Relaxed structures from a DFT study of F on O's site in amorphous In-Ga-Zn oxide (In:Ga:Zn = 5:1:3)

They can include metastable forms and reference structures, such as a clean host or a free molecule. Learned potentials proposed many of the starting structures, and made any amorphous part.

A periodic cell (FGa8In40O95Zn24, charge +1), relaxed in r2SCAN:
168
Lattice="12.8931 0 0 0 12.8931 0 0 0 12.8931" pbc="T T T"
In 1.056 10.54 0.047
O 3.912 4.029 0.059
In 9.79 8.395 0.087
In 5.686 10.228 0.152
In 6.386 6.81 0.332
O 11.489 1.414 0.359
O 1.483 2.597 0.45
Zn 2.747 5.567 0.5
O 8.755 12.542 0.591
Zn 0.239 4.098 0.683
O 4.26 6.864 0.719
O 4.75 11.988 0.668
O 1.958 12.29 0.801
O 6.032 1.942 1.089
O 0.106 9.15 1.115
O 8.235 7.242 1.166
Zn 7.958 1.35 1.29
O 9.349 2.765 1.284
O 6.978 4.801 1.25
In 3.356 2.349 1.362
In 9.157 4.941 1.387
O 1.037 5.723 1.365
O 7.206 10.156 1.578
Zn 0.855 7.548 1.804
O 4.525 9.548 1.832
O 10.557 6.374 2.022
O 9.961 9.352 2.035
In 8.867 11.232 2.215
In 3.632 11.846 2.34
In 11.099 1.818 2.409
O 12.184 3.746 2.441
Ga 4.165 7.787 2.362
Zn 11.811 9.51 2.586
O 3.801 0.973 2.873
O 2.645 3.652 2.858
O 2.43 7.815 2.919
O 10.111 12.808 3.04
Zn 5.603 1.594 3.125
O 5.402 6.611 3.116
O 7.354 0.813 3.153
O 0.131 1.171 3.227
In 9.108 7.575 3.151
In 6.655 4.979 3.318
In 12.028 5.716 3.318
In 6.15 9.785 3.346
O 8.679 5.299 3.549
O 12.498 7.795 3.474
In 0.878 3.111 3.718
O 2.303 11.216 3.842
O 5.456 3.413 3.935
O 5.259 11.585 3.965
O 12 10.725 4.149
O 10.149 2.423 4.182
Zn 3.718 4.337 4.199
Zn 2.708 9.368 4.211
Ga 8.589 1.472 4.287
O 7.323 8.23 4.263
O 4.547 8.741 4.316
O 8.334 10.873 4.282
In 0.519 12.406 4.405
O 0.897 5.29 4.54
Zn 2.042 6.802 4.561
In 10.276 11.932 4.943
Ga 5.384 7.198 4.991
O 10.07 8.247 5.011
In 9.449 4.154 5.231
O 11.207 5.241 5.239
Zn 6.828 12.191 5.18
O 3.753 6.082 5.259
In 12.236 8.718 5.332
O 7.767 2.865 5.369
In 3.718 12.091 5.4
O 6.496 5.623 5.457
O 1.522 8.482 5.499
O 8.575 0.23 5.699
O 1.964 0.236 5.806
O 0.737 2.944 5.841
In 8.281 9.341 5.808
O 11.885 0.019 5.964
O 5.279 0.406 6.055
O 3.694 3.505 6.09
In 5.904 3.606 6.096
Zn 2.423 2.041 6.426
Zn 10.183 6.808 6.375
In 0.132 5.207 6.544
O 3.687 10.387 6.642
In 12.002 2.047 6.712
O 5.759 7.995 6.71
F 9.809 10.707 6.7
O 6.823 10.744 6.779
Ga 3.536 5.208 6.915
O 12.626 10.079 6.888
Zn 8.304 1.695 7.018
O 10.051 2.661 7.015
O 9.016 5.36 6.999
O 12.037 7.144 6.999
In 7.183 6.472 7.308
In 1.804 9.537 7.252
Ga 5.298 9.701 7.271
O 8.661 8.102 7.46
O 1.956 5.719 7.599
Zn 12.699 12.025 7.606
O 6.382 2.367 7.72
O 5.206 5.112 7.737
Ga 5.066 1.029 7.762
O 3.307 1.446 8.122
O 12.213 4.008 8.094
Zn 11.1 10.004 8.052
Zn 7.572 11.918 8.277
O 12.753 1.076 8.45
O 1.449 11.312 8.533
In 10.018 4.103 8.557
O 8.594 0.734 8.708
Zn 11.633 7.213 8.893
O 2.207 8.437 8.933
O 5.992 0.111 9.061
O 5.089 9.781 9.126
O 11.361 11.628 9.13
In 1.936 0.337 9.197
In 10.638 0.661 9.361
O 8.05 4.042 9.442
O 6.955 6.87 9.352
In 8.674 8.678 9.508
O 10.781 8.856 9.484
O 8.162 10.671 9.629
In 2.099 6.35 9.684
In 7.121 2.123 9.76
In 5.438 5.128 9.802
O 10.351 5.834 9.764
In 0.116 3.28 9.96
Zn 5.497 8.114 9.985
Zn 5.252 11.506 10.018
O 10.824 2.664 10.084
O 2.048 4.216 10.073
O 0.028 6.563 10.141
In 2.332 10.084 10.137
O 4.127 6.686 10.22
O 3.314 11.998 10.353
O 5.238 3.161 10.511
In 8.375 5.732 10.722
O 1.315 1.586 10.765
Zn 11.546 10.489 10.776
O 0.382 9.535 11.095
O 9.84 0.364 11.239
In 3.139 2.914 11.218
Ga 11.284 5.61 11.422
O 8.621 7.743 11.35
In 8.465 11.669 11.458
O 6.496 5.416 11.642
Ga 0.251 7.747 11.603
O 6.382 11.808 11.632
O 7.67 2.212 11.786
O 12.358 4.182 11.794
O 1.942 7.059 11.917
O 5.679 8.472 11.947
In 9.873 2.491 12.048
Zn 3.641 8.002 12.099
O 2.998 9.905 12.128
O 10.065 10.381 12.111
O 9.67 4.776 12.193
O 12.532 11.946 12.188
Zn 3.316 12.344 12.237
O 3.904 1.33 12.325
O 11.492 7.251 12.295
In 6.092 3.554 12.621
Zn 5.756 0.528 12.67
In 0.581 0.874 12.732
Zn 10.741 12.457 12.84

A periodic cell (FGa8In40O95Zn24, charge +1), relaxed in HSE06:
168
Lattice="12.8931 0 0 0 12.8931 0 0 0 12.8931" pbc="T T T"
O 3.923 4.001 0.049
In 9.765 8.393 0.058
In 0.999 10.563 0.078
In 5.74 10.222 0.179
In 6.389 6.806 0.282
O 11.493 1.451 0.359
O 1.455 2.6 0.44
Zn 2.764 5.572 0.433
O 8.76 12.526 0.596
Zn 0.224 4.108 0.698
O 4.282 6.843 0.714
O 4.721 11.935 0.67
O 1.926 12.308 0.798
O 6.079 1.927 1.045
O 8.218 7.261 1.139
O 0.13 9.148 1.151
Zn 7.99 1.344 1.289
In 3.303 2.374 1.346
O 9.358 2.783 1.263
O 6.966 4.816 1.254
O 1.067 5.727 1.307
In 9.136 4.94 1.388
O 7.216 10.185 1.617
Zn 0.857 7.526 1.828
O 4.578 9.467 1.814
O 10.532 6.355 2.044
O 9.968 9.339 2.012
In 8.894 11.221 2.22
In 3.62 11.905 2.342
In 11.1 1.825 2.412
Ga 4.171 7.741 2.364
O 12.182 3.763 2.467
Zn 11.809 9.493 2.602
O 3.828 1.013 2.815
O 2.623 3.63 2.887
O 2.443 7.792 2.927
O 10.184 12.776 2.986
Zn 5.622 1.645 3.075
In 9.104 7.593 3.127
O 7.363 0.839 3.151
O 5.365 6.586 3.173
O 0.12 1.189 3.252
In 6.654 5.005 3.327
In 6.123 9.763 3.344
In 11.988 5.714 3.357
O 12.501 7.772 3.496
O 8.664 5.302 3.553
In 0.857 3.122 3.743
O 2.318 11.221 3.814
O 5.48 3.432 3.945
O 5.251 11.573 3.95
O 10.101 2.444 4.141
Zn 3.725 4.311 4.206
O 7.366 8.274 4.227
Zn 2.706 9.364 4.18
O 12.026 10.724 4.159
Ga 8.546 1.519 4.31
O 4.544 8.738 4.339
O 8.409 10.904 4.287
In 0.523 12.411 4.394
O 0.867 5.291 4.564
Zn 2.016 6.805 4.579
In 10.289 11.969 4.916
Ga 5.309 7.171 5.033
O 10.091 8.245 5.001
In 9.442 4.163 5.235
Zn 6.84 12.181 5.173
O 11.199 5.223 5.259
O 3.713 6.06 5.288
In 12.25 8.729 5.339
O 7.764 2.893 5.405
In 3.733 12.052 5.409
O 6.481 5.632 5.476
O 1.528 8.507 5.501
O 8.581 0.255 5.686
O 1.99 0.215 5.765
In 8.319 9.356 5.776
O 11.893 0.026 5.949
O 0.737 2.93 5.854
O 5.28 0.361 6.072
O 3.701 3.482 6.089
In 5.903 3.62 6.119
Zn 2.433 2.011 6.414
Zn 10.197 6.807 6.359
In 0.128 5.202 6.567
In 12.019 2.035 6.736
O 5.745 7.978 6.712
O 3.701 10.38 6.664
O 6.845 10.731 6.749
F 9.832 10.726 6.681
Ga 3.517 5.168 6.932
O 12.64 10.062 6.906
Zn 8.332 1.702 7.026
O 10.081 2.68 6.999
O 9.024 5.375 6.998
O 12.044 7.132 6.999
In 7.201 6.494 7.292
In 1.821 9.54 7.259
Ga 5.326 9.694 7.263
O 8.639 8.133 7.451
O 1.949 5.692 7.625
Zn 12.687 12.018 7.606
O 6.377 2.351 7.722
O 5.187 5.071 7.734
Ga 5.075 1.006 7.767
Zn 11.091 10.017 8.048
O 3.31 1.412 8.117
O 12.233 4 8.117
Zn 7.578 11.911 8.279
O 12.743 1.044 8.445
O 1.444 11.321 8.535
In 10.042 4.099 8.552
O 8.611 0.746 8.71
Zn 11.643 7.211 8.9
O 2.214 8.466 8.949
O 6.003 0.094 9.064
O 5.18 9.77 9.11
O 11.349 11.63 9.138
In 1.938 0.334 9.201
O 6.946 6.83 9.329
In 10.643 0.657 9.384
O 8.085 4.031 9.419
In 8.672 8.696 9.495
O 10.768 8.849 9.461
O 8.189 10.684 9.634
In 7.142 2.13 9.746
In 2.112 6.362 9.693
In 5.446 5.112 9.783
O 10.365 5.819 9.766
In 0.124 3.311 9.995
Zn 5.469 8.087 9.976
Zn 5.245 11.49 10.021
O 10.842 2.656 10.089
O 2.051 4.222 10.121
O 0.051 6.582 10.144
O 4.134 6.646 10.174
In 2.246 10.1 10.16
O 3.301 11.976 10.345
O 5.249 3.156 10.508
In 8.376 5.724 10.686
O 1.309 1.588 10.752
Zn 11.502 10.481 10.777
O 0.339 9.545 11.12
O 9.828 0.371 11.246
In 3.163 2.898 11.206
O 8.612 7.732 11.312
Ga 11.258 5.621 11.438
In 8.464 11.678 11.46
O 6.51 5.4 11.624
Ga 0.252 7.75 11.607
O 7.701 2.258 11.749
O 6.384 11.788 11.652
O 12.337 4.203 11.8
O 1.965 7.107 11.895
O 5.651 8.485 11.948
In 9.874 2.518 12.037
O 2.917 9.95 12.142
O 10.022 10.357 12.097
O 9.65 4.8 12.194
Zn 3.624 8.089 12.186
O 12.5 11.962 12.216
Zn 3.292 12.302 12.238
O 3.871 1.308 12.328
O 11.485 7.263 12.292
In 6.115 3.55 12.612
Zn 5.706 0.501 12.687
In 0.568 0.885 12.717
Zn 10.724 12.505 12.864

A periodic cell (FGa8In40O95Zn24, charge -1), relaxed in r2SCAN:
168
Lattice="12.8931 0 0 0 12.8931 0 0 0 12.8931" pbc="T T T"
In 0.647 0.833 0.077
O 3.973 3.97 0.139
In 5.745 10.16 0.126
In 1.151 10.491 0.22
Zn 10.621 12.705 0.168
O 11.587 1.579 0.344
In 6.27 6.687 0.37
O 1.602 2.622 0.465
Zn 0.227 4.074 0.55
O 4.915 12.015 0.663
O 8.69 12.542 0.671
O 4.165 6.786 0.803
O 2.087 12.248 0.843
O 0.105 8.886 0.857
O 8.187 7.166 1.049
O 9.325 2.784 1.113
Zn 2.894 5.267 1.085
Zn 7.893 1.398 1.326
O 5.901 1.997 1.282
O 6.91 4.757 1.29
In 9.08 4.95 1.295
O 1.053 5.634 1.284
In 3.542 2.248 1.422
O 7.291 10.052 1.513
Zn 0.878 7.418 1.8
O 4.574 9.548 1.809
O 10.509 6.317 1.991
O 9.942 9.285 1.992
In 8.915 11.183 2.298
In 3.782 11.839 2.336
In 11.107 1.911 2.38
O 12.201 3.769 2.381
Ga 4.179 7.816 2.404
Zn 11.823 9.323 2.404
O 2.727 3.772 2.741
O 0.236 1.182 2.93
O 2.415 7.832 2.883
O 3.826 0.951 3.026
O 10.154 12.841 2.974
O 5.347 6.54 3.136
In 9.069 7.516 3.093
O 7.426 0.813 3.208
Zn 5.678 1.595 3.328
In 11.941 5.691 3.33
In 6.218 9.772 3.332
In 6.623 4.916 3.387
O 12.519 7.719 3.445
O 8.642 5.25 3.511
In 0.936 3.133 3.593
O 2.34 11.237 3.742
O 12.334 10.523 3.826
O 5.367 3.42 4.03
O 5.218 11.541 3.956
Ga 8.999 0.914 4.126
O 10.111 2.382 4.15
In 0.379 12.347 4.082
O 7.338 8.151 4.241
Zn 2.663 9.403 4.157
O 7.974 10.835 4.186
Zn 3.643 4.328 4.279
O 4.526 8.719 4.257
O 0.879 5.292 4.473
Zn 1.97 6.842 4.538
O 10.076 8.16 4.909
Ga 5.309 7.173 5.004
In 9.339 4.066 5.211
O 11.145 5.146 5.219
Zn 6.769 12.176 5.178
O 3.653 6.095 5.295
In 12.193 8.888 5.264
In 3.665 12.123 5.325
O 7.615 2.963 5.51
O 6.427 5.66 5.496
O 1.513 8.502 5.463
O 1.838 0.145 5.726
O 11.996 0.189 5.743
O 0.704 2.953 5.677
In 8.355 9.365 5.709
O 8.545 0.187 5.779
O 5.244 0.408 6.001
O 3.518 3.492 6.126
In 5.778 3.671 6.198
Zn 10.201 6.763 6.28
F 10.122 10.381 6.332
In 0.093 5.245 6.474
Zn 2.205 2.01 6.584
O 3.729 10.436 6.634
In 11.984 2.161 6.68
O 5.697 8.005 6.687
O 12.811 10.31 6.756
O 6.856 10.754 6.801
In 10.286 12.39 6.778
O 9.998 2.681 6.94
Ga 3.383 5.202 6.948
O 12.043 7.193 6.88
Zn 8.132 1.801 6.966
O 8.989 5.406 6.978
Zn 0.508 12.315 7.006
In 1.9 9.515 7.211
In 7.191 6.562 7.283
Ga 5.337 9.716 7.26
O 8.594 8.2 7.469
Ga 4.966 0.97 7.73
O 1.826 5.727 7.67
O 6.16 2.384 7.8
O 5.027 5.102 7.752
O 12.175 4.034 8.007
O 3.219 1.278 8.103
O 0.398 1.338 8.158
Zn 7.451 11.995 8.295
In 9.972 4.097 8.508
Zn 12.125 10.488 8.565
O 1.432 11.252 8.559
O 8.364 0.897 8.71
Zn 11.68 7.295 8.779
O 2.07 8.423 8.932
O 5.839 0.004 9.016
O 5.119 9.688 9.113
In 1.878 0.269 9.348
O 6.773 6.668 9.306
O 11.1 9.054 9.277
In 10.42 0.541 9.367
In 9.048 9.007 9.373
O 8.513 10.989 9.539
O 8.115 3.937 9.56
O 10.297 5.883 9.638
In 6.95 2.151 9.778
In 0.12 3.119 9.811
In 5.286 5.131 9.82
In 1.959 6.358 9.796
O 11.86 11.969 9.753
O 10.899 2.566 9.91
Zn 5.543 8.055 10.028
Zn 5.176 11.409 9.998
O 1.928 4.184 10.151
O 12.766 6.615 10.218
In 2.297 9.988 10.219
O 4.016 6.702 10.289
O 3.271 11.902 10.396
O 5.07 3.199 10.523
In 8.314 5.826 10.608
O 1.224 1.491 10.905
O 8.596 7.894 11.07
O 0.361 9.725 11.184
Zn 11.588 10.812 11.246
Ga 11.291 5.7 11.267
O 9.776 0.547 11.35
In 3.006 2.913 11.368
O 6.38 11.578 11.535
In 8.436 11.78 11.518
O 6.497 5.356 11.645
O 12.164 4.095 11.728
Ga 0.096 7.932 11.747
O 7.148 1.819 11.83
O 1.793 7.256 11.811
In 10.238 2.712 11.975
O 5.624 8.346 11.993
O 9.619 4.854 12.091
Zn 3.575 7.868 12.135
O 9.923 10.37 12.102
O 11.314 7.301 12.248
O 3.043 9.88 12.201
O 3.893 1.284 12.338
Zn 3.424 12.268 12.26
Zn 5.813 0.58 12.607
In 6.04 3.506 12.639
In 9.591 8.421 12.883
O 12.405 11.897 12.859

A periodic cell (FGa8In40O95Zn24, charge -1), relaxed in HSE06:
168
Lattice="12.8931 0 0 0 12.8931 0 0 0 12.8931" pbc="T T T"
In 0.646 0.831 0.027
O 3.97 3.957 0.137
In 5.765 10.166 0.148
In 1.122 10.501 0.214
Zn 10.618 12.725 0.165
In 6.293 6.702 0.322
O 11.6 1.581 0.36
O 1.593 2.605 0.455
Zn 0.242 4.074 0.563
O 4.889 11.997 0.664
O 8.694 12.534 0.665
O 4.204 6.787 0.804
O 2.055 12.251 0.835
O 0.116 8.897 0.874
O 8.191 7.183 1.033
O 9.34 2.801 1.091
Zn 2.914 5.278 1.075
Zn 7.909 1.408 1.309
O 5.911 2.005 1.253
O 6.906 4.785 1.288
In 9.069 4.953 1.295
O 1.074 5.644 1.265
In 3.513 2.252 1.402
O 7.291 10.071 1.53
Zn 0.891 7.423 1.809
O 4.609 9.516 1.812
O 10.497 6.301 2.013
O 9.949 9.293 1.978
In 8.913 11.185 2.294
In 3.784 11.87 2.345
In 11.129 1.914 2.392
O 12.218 3.774 2.4
Ga 4.198 7.803 2.413
Zn 11.827 9.327 2.415
O 2.715 3.757 2.756
O 2.435 7.822 2.89
O 3.837 0.974 2.987
O 0.223 1.193 2.995
O 10.146 12.847 2.956
In 9.087 7.536 3.079
O 7.422 0.835 3.186
O 5.294 6.508 3.193
Zn 5.683 1.637 3.291
In 11.937 5.687 3.34
In 6.224 9.769 3.34
In 6.627 4.953 3.393
O 12.524 7.707 3.449
O 8.634 5.257 3.514
In 0.934 3.139 3.618
O 2.359 11.243 3.738
O 12.364 10.527 3.838
O 5.398 3.445 4.037
O 5.208 11.531 3.951
Ga 8.989 0.923 4.097
O 10.076 2.4 4.109
Zn 2.683 9.4 4.149
In 0.397 12.35 4.109
O 7.388 8.173 4.209
O 7.98 10.847 4.179
Zn 3.663 4.323 4.273
O 4.544 8.716 4.268
O 0.862 5.293 4.495
Zn 1.953 6.846 4.544
O 10.105 8.19 4.909
Ga 5.244 7.15 5.047
In 9.341 4.069 5.206
O 11.141 5.144 5.212
Zn 6.767 12.172 5.178
O 3.618 6.083 5.326
In 12.222 8.887 5.258
In 3.672 12.082 5.347
O 7.621 3.001 5.546
O 6.415 5.673 5.52
O 1.525 8.519 5.468
O 1.852 0.111 5.739
O 0.706 2.946 5.689
In 8.376 9.378 5.691
O 8.543 0.214 5.755
O 12.015 0.187 5.765
O 5.23 0.379 6.01
O 3.527 3.478 6.112
In 5.783 3.686 6.211
Zn 10.223 6.761 6.247
F 10.09 10.424 6.398
In 0.087 5.238 6.486
Zn 2.221 1.99 6.569
O 3.731 10.408 6.642
In 12.01 2.153 6.714
O 5.691 7.995 6.693
O 12.812 10.28 6.771
O 6.859 10.749 6.782
In 10.272 12.45 6.764
O 10.027 2.692 6.926
O 12.054 7.173 6.885
Zn 8.145 1.811 6.966
Ga 3.36 5.164 6.959
O 9.006 5.424 6.975
Zn 0.505 12.304 7.035
In 1.899 9.515 7.225
In 7.213 6.581 7.27
Ga 5.353 9.709 7.258
O 8.563 8.229 7.46
Ga 4.979 0.961 7.729
O 1.816 5.7 7.693
O 6.157 2.379 7.8
O 4.995 5.071 7.762
O 12.181 4.028 8.016
O 3.238 1.286 8.102
O 0.423 1.352 8.18
Zn 7.447 11.985 8.301
In 9.984 4.091 8.498
Zn 12.006 10.45 8.512
O 1.454 11.278 8.549
O 8.354 0.903 8.711
Zn 11.667 7.265 8.787
O 2.079 8.44 8.944
O 5.833 12.878 9.01
O 5.181 9.687 9.105
In 1.922 0.277 9.336
O 6.776 6.642 9.287
O 11.048 9.009 9.27
In 10.403 0.549 9.369
In 9.011 9 9.37
O 8.141 3.926 9.547
O 10.308 5.853 9.645
O 8.479 10.969 9.558
O 11.789 11.925 9.702
In 6.955 2.165 9.769
In 0.129 3.109 9.812
In 5.282 5.135 9.811
In 1.961 6.359 9.807
O 10.916 2.558 9.92
Zn 5.535 8.043 10.02
Zn 5.18 11.398 10.012
O 1.914 4.18 10.178
O 12.771 6.613 10.229
In 2.242 10.009 10.224
O 4.016 6.693 10.284
O 3.269 11.887 10.4
O 5.062 3.219 10.52
In 8.321 5.804 10.59
O 1.236 1.478 10.889
O 8.598 7.865 11.055
O 0.332 9.713 11.188
Zn 11.569 10.809 11.229
O 9.77 0.549 11.348
Ga 11.289 5.696 11.277
In 3.019 2.913 11.36
In 8.437 11.78 11.519
O 6.507 5.349 11.632
O 6.384 11.586 11.56
O 12.157 4.093 11.741
Ga 0.099 7.922 11.744
O 7.119 1.835 11.806
O 1.8 7.264 11.801
In 10.271 2.729 11.983
O 5.624 8.368 11.992
O 9.616 4.859 12.094
O 9.901 10.353 12.088
Zn 3.573 7.892 12.156
O 2.992 9.887 12.195
O 3.874 1.279 12.331
O 11.319 7.296 12.256
Zn 3.408 12.253 12.268
Zn 5.79 0.586 12.599
In 6.039 3.515 12.638
O 12.398 11.909 12.815
In 9.595 8.415 12.862

A periodic cell (Ga8In40O96Zn24), relaxed in r2SCAN:
168
Lattice="12.8931 0 0 0 12.8931 0 0 0 12.8931" pbc="T T T"
In 1.074 10.514 0.019
In 9.772 8.417 0.08
In 5.709 10.263 0.157
O 11.593 1.348 0.421
Zn 2.683 5.634 0.448
In 6.367 6.831 0.372
O 1.457 2.57 0.536
O 8.866 12.482 0.574
Zn 0.253 4.084 0.707
O 4.234 6.911 0.735
O 4.829 12.085 0.681
O 2.01 12.226 0.794
Zn 8.04 1.369 1.013
O 0.09 9.146 1.093
O 5.517 2.19 1.217
O 9.44 2.784 1.154
O 6.978 4.798 1.248
O 8.24 7.24 1.158
O 0.971 5.756 1.328
In 3.372 2.357 1.378
In 9.142 4.953 1.376
O 7.224 10.112 1.57
Zn 0.844 7.568 1.849
O 4.513 9.634 1.839
O 10.541 6.37 2.037
O 9.953 9.357 2.033
In 8.854 11.24 2.233
In 3.651 11.851 2.34
In 11.107 1.782 2.445
Ga 4.174 7.853 2.375
O 12.175 3.73 2.453
Zn 11.802 9.511 2.582
O 2.622 3.686 2.844
O 7.38 1.022 2.853
O 2.432 7.845 2.927
O 3.715 0.945 2.999
Zn 5.558 1.594 3.12
O 5.435 6.633 3.07
In 9.08 7.561 3.158
O 10.015 12.827 3.173
O 0.111 1.144 3.263
In 6.621 4.937 3.312
In 12.002 5.705 3.325
In 6.204 9.838 3.381
O 8.646 5.283 3.534
O 12.478 7.794 3.476
In 0.883 3.082 3.705
O 2.284 11.217 3.856
O 5.406 3.414 3.979
O 5.24 11.619 4.001
O 10.103 2.431 4.15
Ga 8.556 1.424 4.168
Zn 3.681 4.339 4.209
O 11.958 10.72 4.15
O 8.148 10.844 4.219
O 7.31 8.193 4.316
O 4.572 8.749 4.278
Zn 2.729 9.387 4.27
In 0.486 12.374 4.437
O 0.876 5.304 4.526
Zn 2.034 6.812 4.552
Ga 5.424 7.208 4.956
O 10.06 8.211 5.012
In 10.207 11.9 5.065
In 9.396 4.124 5.222
O 11.158 5.22 5.24
O 3.752 6.099 5.234
O 7.725 2.839 5.312
In 12.206 8.717 5.337
Zn 6.721 12.151 5.299
In 3.663 12.139 5.396
O 6.48 5.611 5.451
O 1.495 8.477 5.499
O 8.424 0.249 5.624
O 0.706 2.955 5.825
In 8.313 9.345 5.824
O 1.902 0.237 5.86
O 11.861 0.023 5.989
O 3.65 3.522 6.101
In 5.879 3.594 6.1
O 5.213 0.378 6.181
Zn 10.145 6.768 6.392
Zn 2.381 2.056 6.456
In 0.113 5.202 6.518
O 3.633 10.366 6.596
In 11.974 2.046 6.699
O 5.68 7.962 6.724
O 6.76 10.689 6.768
O 9.583 10.812 6.764
Ga 3.524 5.24 6.896
O 12.583 10.082 6.893
Zn 8.224 1.682 6.998
O 10.006 2.615 7.023
O 8.957 5.304 7.021
O 12.016 7.12 6.982
In 1.743 9.548 7.248
In 7.129 6.467 7.302
Ga 5.238 9.682 7.258
O 8.634 8.031 7.474
O 1.936 5.732 7.588
Zn 12.691 12.028 7.627
O 6.392 2.396 7.734
O 5.176 5.121 7.743
Ga 5.033 1.086 7.858
Zn 10.912 10.112 7.939
Zn 8.121 11.684 7.981
O 12.177 4.018 8.053
O 3.253 1.52 8.163
O 12.766 1.121 8.451
In 9.983 4.078 8.549
O 1.434 11.309 8.539
O 8.586 0.626 8.649
Zn 11.654 7.228 8.87
O 2.142 8.42 8.915
O 5.024 9.771 9.123
O 11.355 11.655 9.135
In 1.952 0.316 9.222
O 5.845 0.334 9.302
In 10.602 0.67 9.351
O 6.922 6.788 9.365
O 10.837 8.892 9.397
In 8.745 8.645 9.505
O 8.136 3.849 9.646
O 8.174 10.624 9.6
O 10.315 5.833 9.733
In 2.065 6.36 9.673
In 5.373 5.17 9.821
In 7.054 2.027 9.867
In 0.119 3.22 9.871
O 10.887 2.66 10.029
Zn 5.547 8.136 10.005
Zn 5.397 11.499 9.95
O 1.973 4.233 10.058
In 2.412 10.062 10.103
O 12.863 6.519 10.191
O 4.093 6.749 10.222
O 3.344 11.96 10.317
O 5.189 3.221 10.501
In 8.349 5.695 10.739
Zn 11.581 10.44 10.7
O 1.289 1.586 10.768
O 0.414 9.519 11.075
In 3.103 2.918 11.167
O 9.81 0.487 11.256
O 8.634 7.719 11.333
Ga 11.303 5.644 11.372
In 8.483 11.685 11.414
Ga 0.239 7.76 11.636
O 6.422 11.688 11.617
O 6.463 5.433 11.668
O 12.229 4.074 11.827
O 1.932 7.067 11.896
O 7.187 1.875 12.03
O 5.698 8.473 11.96
O 10.09 10.366 12.031
In 10.353 2.662 12.094
Zn 3.661 7.999 12.071
O 3.027 9.9 12.118
O 9.688 4.829 12.189
O 12.577 11.943 12.153
Zn 3.39 12.275 12.207
O 3.781 1.303 12.253
O 11.476 7.263 12.297
Zn 5.688 0.687 12.648
In 5.922 3.625 12.663
In 0.683 0.824 12.75
O 3.768 4.113 12.842
Zn 10.78 12.442 12.763
